Relaxed structures: P21/c TaON(100) on Pmc21 ScAlN2(010) [wurtzite (10-10)]

2 cells of TaON(100) on 3 of ScAlN2(010), with [010] along [001]; the film is strained by −1.9% and −3.7% in the plane and +2.0% along its normal. The learned potential PET-MAD placed the film on the substrate, for up to three pairs of terminations. DFT then relaxed up to 6 Å on each side of the interface, with the rest of the substrate held and the rest of the film rigid, and the same atoms of each slab alone.

The interface (24 Al, 80 N, 32 O, 24 Sc and 32 Ta atoms), relaxed in r2SCAN+rVV10:
192
Lattice="0 4.9339 0 -9.9652 0 0 0 0 56" pbc="T T F"
N -6.65 2.862 6.692
N -3.328 2.862 6.692
N -0.006 2.862 6.692
Sc -6.649 4.903 6.667
Sc -3.328 4.903 6.667
Sc -0.006 4.903 6.667
Al -8.311 2.433 7.529
Al -4.989 2.433 7.529
Al -1.668 2.433 7.529
N -8.311 0.511 7.674
N -4.989 0.511 7.674
N -1.667 0.511 7.674
N -8.31 2.97 9.344
N -4.988 2.97 9.344
N -1.666 2.97 9.344
Al -8.309 4.844 9.463
Al -4.988 4.844 9.463
Al -1.666 4.844 9.463
N -6.648 0.309 10.369
N -3.326 0.309 10.369
N -0.005 0.309 10.369
Sc -6.647 2.473 10.416
Sc -3.325 2.473 10.416
Sc -0.004 2.473 10.416
Sc -6.644 0.003 12.485
Sc -3.322 0.003 12.485
Sc 0 0.003 12.485
N -6.644 2.775 12.533
N -3.322 2.775 12.533
N 0 2.775 12.533
Al -8.304 2.375 13.46
Al -4.983 2.375 13.46
Al -1.661 2.375 13.46
N -8.304 0.497 13.579
N -4.983 0.497 13.579
N -1.661 0.497 13.579
N -8.304 2.964 15.231
N -4.983 2.964 15.231
N -1.661 2.964 15.231
Al -8.304 4.842 15.35
Al -4.983 4.842 15.35
Al -1.661 4.842 15.35
N -6.644 0.308 16.277
N -3.322 0.308 16.277
N 0 0.308 16.277
Sc -6.644 2.47 16.325
Sc -3.322 2.47 16.325
Sc 0 2.47 16.325
Sc -6.644 0.003 18.401
Sc -3.322 0.003 18.401
Sc 0 0.003 18.401
N -6.644 2.775 18.448
N -3.322 2.775 18.448
N 0 2.775 18.448
Al -8.304 2.375 19.376
Al -4.983 2.375 19.376
Al -1.661 2.375 19.376
N -8.304 0.497 19.494
N -4.983 0.497 19.494
N -1.661 0.497 19.494
N -8.304 2.964 21.147
N -4.983 2.964 21.147
N -1.661 2.964 21.147
Al -8.304 4.842 21.266
Al -4.983 4.842 21.266
Al -1.661 4.842 21.266
N -6.644 0.308 22.193
N -3.322 0.308 22.193
N 0 0.308 22.193
Sc -6.644 2.47 22.241
Sc -3.322 2.47 22.241
Sc 0 2.47 22.241
Sc -9.957 0.011 24.324
Sc -6.626 0.007 24.336
N -9.956 2.783 24.339
N -3.31 2.772 24.336
Sc -3.308 4.933 24.322
N -6.624 2.773 24.359
Al -8.303 2.387 25.261
Al -4.952 2.364 25.272
Al -1.653 2.381 25.253
N -8.297 0.509 25.418
N -4.956 0.479 25.435
N -1.652 0.505 25.419
N -4.923 2.933 27.037
N -8.317 2.998 27.019
N -1.664 2.997 26.992
Al -4.941 4.814 27.25
Al -8.304 4.882 27.234
Al -1.655 4.866 27.231
Sc -6.63 2.426 28.002
N -6.62 0.32 28.085
N -0.009 0.424 28.129
Sc -3.263 2.399 28.122
Sc -0.024 2.519 28.069
N -3.285 0.278 28.189
O -1.749 2.649 29.859
O -4.282 2.825 29.956
O -9.224 2.945 29.998
O -6.759 2.632 30.053
Ta -0.377 1.797 31.11
Ta -2.869 3.732 31.059
Ta -5.361 1.811 31.198
Ta -7.855 3.722 31.198
N -9.13 0.321 31.816
N -6.636 0.286 31.845
N -4.141 0.308 31.801
N -1.659 0.287 31.769
N -1.612 2.798 32.41
N -9.094 2.734 32.497
N -6.59 2.793 32.543
N -4.081 2.759 32.471
Ta -7.87 1.289 33.198
Ta -2.872 1.292 33.152
Ta -5.36 4.247 33.193
Ta -0.402 4.24 33.158
O -6.177 0.713 34.319
O -1.192 0.723 34.279
O -8.672 4.81 34.301
O -3.679 4.832 34.3
O -2.924 2.352 34.948
O -7.921 2.337 34.971
O -5.415 3.195 34.967
O -0.446 3.195 34.955
Ta -6.215 1.759 36.086
Ta -1.232 1.759 36.086
Ta -8.7 3.777 36.087
Ta -3.717 3.777 36.087
N -7.504 0.282 36.847
N -5.011 0.332 36.848
N -2.522 0.282 36.847
N -0.028 0.332 36.848
N -9.892 2.747 37.402
N -4.909 2.747 37.402
N -7.398 2.792 37.403
N -2.416 2.792 37.403
Ta -8.688 1.314 38.164
Ta -3.705 1.314 38.164
Ta -6.202 4.229 38.166
Ta -1.219 4.229 38.166
O -7.011 0.706 39.296
O -2.029 0.706 39.296
O -9.506 4.846 39.301
O -4.523 4.846 39.301
O -8.685 2.369 39.94
O -3.703 2.369 39.94
O -6.195 3.168 39.936
O -1.213 3.168 39.936
Ta -7.008 1.759 41.071
Ta -2.025 1.759 41.071
Ta -9.493 3.777 41.072
Ta -4.51 3.777 41.072
N -8.297 0.282 41.832
N -5.803 0.332 41.833
N -3.315 0.282 41.832
N -0.821 0.332 41.833
N -5.702 2.747 42.387
N -0.719 2.747 42.387
N -8.191 2.792 42.388
N -3.208 2.792 42.388
Ta -9.481 1.314 43.149
Ta -4.498 1.314 43.149
Ta -6.994 4.229 43.151
Ta -2.012 4.229 43.151
O -7.8 0.725 44.263
O -2.817 0.725 44.263
O -5.311 4.821 44.263
O -0.328 4.821 44.263
O -9.491 2.372 44.936
O -4.509 2.372 44.936
O -6.999 3.172 44.933
O -2.016 3.172 44.933
Ta -7.832 1.807 46.071
Ta -2.85 1.807 46.071
Ta -5.34 3.736 46.072
Ta -0.357 3.736 46.072
N -9.105 0.274 46.719
N -6.613 0.338 46.72
N -4.123 0.274 46.719
N -1.631 0.338 46.72
N -9.037 2.778 47.456
N -6.547 2.767 47.456
N -4.055 2.778 47.456
N -1.564 2.767 47.456
Ta -5.324 1.202 48.082
Ta -0.341 1.202 48.082
Ta -7.815 4.342 48.08
Ta -2.833 4.342 48.08
O -6.477 0.197 49.248
O -1.494 0.197 49.248
O -8.967 0.416 49.247
O -3.985 0.416 49.247

The strained slab of P21/c TaON(100) alone (32 N, 32 O and 32 Ta atoms), relaxed in r2SCAN+rVV10:
96
Lattice="0 4.9339 0 -9.9652 0 0 0 0 33.6" pbc="T T F"
O -6.835 2.509 7.195
O -1.852 2.509 7.195
O -9.326 3.005 7.194
O -4.343 3.005 7.194
Ta -5.355 1.863 8.335
Ta -0.373 1.863 8.335
Ta -7.847 3.651 8.335
Ta -2.864 3.651 8.335
N -9.127 0.327 8.966
N -6.635 0.253 8.966
N -4.144 0.326 8.966
N -1.653 0.253 8.966
N -9.065 2.738 9.698
N -4.082 2.738 9.698
N -6.574 2.776 9.698
N -1.592 2.776 9.698
Ta -7.857 1.265 10.349
Ta -2.874 1.265 10.349
Ta -5.365 4.248 10.351
Ta -0.383 4.248 10.351
O -6.171 0.7 11.479
O -1.189 0.7 11.479
O -8.661 4.814 11.479
O -3.679 4.814 11.479
O -7.904 2.332 12.145
O -2.921 2.332 12.145
O -5.412 3.186 12.147
O -0.429 3.186 12.147
Ta -6.206 1.748 13.265
Ta -1.223 1.748 13.265
Ta -8.691 3.766 13.266
Ta -3.708 3.766 13.266
N -7.495 0.271 14.026
N -5.001 0.32 14.027
N -2.513 0.271 14.026
N -0.019 0.32 14.027
N -9.883 2.735 14.581
N -4.9 2.735 14.581
N -7.389 2.781 14.582
N -2.407 2.781 14.582
Ta -8.679 1.303 15.342
Ta -3.696 1.303 15.342
Ta -6.193 4.217 15.344
Ta -1.21 4.217 15.344
O -7.002 0.695 16.475
O -2.019 0.695 16.475
O -9.497 4.835 16.48
O -4.514 4.835 16.48
O -8.676 2.357 17.119
O -3.694 2.357 17.119
O -6.186 3.156 17.115
O -1.204 3.156 17.115
Ta -6.998 1.748 18.25
Ta -2.016 1.748 18.25
Ta -9.484 3.766 18.251
Ta -4.501 3.766 18.251
N -8.288 0.271 19.011
N -5.794 0.32 19.012
N -3.305 0.271 19.011
N -0.812 0.32 19.012
N -5.693 2.735 19.566
N -0.71 2.735 19.566
N -8.182 2.781 19.567
N -3.199 2.781 19.567
Ta -9.472 1.303 20.327
Ta -4.489 1.303 20.327
Ta -6.985 4.217 20.329
Ta -2.003 4.217 20.329
O -7.791 0.714 21.441
O -2.808 0.714 21.441
O -5.301 4.809 21.442
O -0.319 4.809 21.442
O -9.482 2.36 22.114
O -4.5 2.36 22.114
O -6.989 3.16 22.112
O -2.007 3.16 22.112
Ta -7.823 1.796 23.25
Ta -2.841 1.796 23.25
Ta -5.331 3.724 23.25
Ta -0.348 3.724 23.25
N -9.096 0.263 23.898
N -6.604 0.326 23.899
N -4.114 0.263 23.898
N -1.622 0.326 23.899
N -9.028 2.766 24.635
N -6.538 2.756 24.634
N -4.046 2.766 24.635
N -1.555 2.756 24.634
Ta -5.315 1.19 25.26
Ta -0.332 1.19 25.26
Ta -7.806 4.33 25.258
Ta -2.824 4.33 25.258
O -6.468 0.186 26.427
O -1.485 0.186 26.427
O -8.958 0.404 26.425
O -3.976 0.404 26.425
